Relaxed point defects in ScNiIn (Pmma)

Each is one defect in a periodic cell, named by the atoms that it adds and removes. Nearby atoms may have rearranged, and its site needn't be the most stable one. Unless it was free, the lattice is the bulk crystal's, which may come from another functional.

One interstitial H atom (HIn12Ni12Sc12), relaxed in r2SCAN with the lattice free:
37
Lattice="0 6.695 0 0.0117 6.695 7.4417 12.8615 -10.0425 0.0201" pbc="T T T"
Ni 1.176 1.637 0.543
H 1.25 3.338 0.53
Ni 1.176 5.04 0.543
Ni 5.272 -1.679 0.554
Ni 5.272 1.661 0.554
In 9.645 -5.031 1.318
In 9.645 -1.682 1.318
Sc 3.242 -0.009 1.317
Sc 3.268 3.338 1.319
Sc 12.234 -6.704 1.59
Sc 7.051 -3.357 1.59
Sc 12.239 -3.357 1.587
Sc 7.05 -0.009 1.594
Ni 9.65 -3.357 3.324
Ni 9.656 -0.009 3.325
In 5.008 1.668 3.278
In 1.443 5.024 3.257
In 5.008 5.009 3.278
In 1.443 8.348 3.257
Ni 3.209 3.338 4.217
Ni 3.233 6.686 4.21
In 11.433 -5.026 4.277
In 7.876 -1.683 4.278
In 11.433 -1.687 4.277
In 7.876 1.665 4.278
Sc 0.626 6.686 5.942
Sc 0.617 10.033 5.931
Sc 5.83 3.338 5.962
Sc 5.836 6.686 5.952
Sc 9.659 -0.009 6.228
Sc 9.651 3.338 6.228
In 3.238 5.023 6.215
In 3.238 8.349 6.215
Ni 11.693 -1.695 6.985
Ni 7.613 1.663 6.995
Ni 11.693 1.677 6.985
Ni 7.613 5.014 6.995
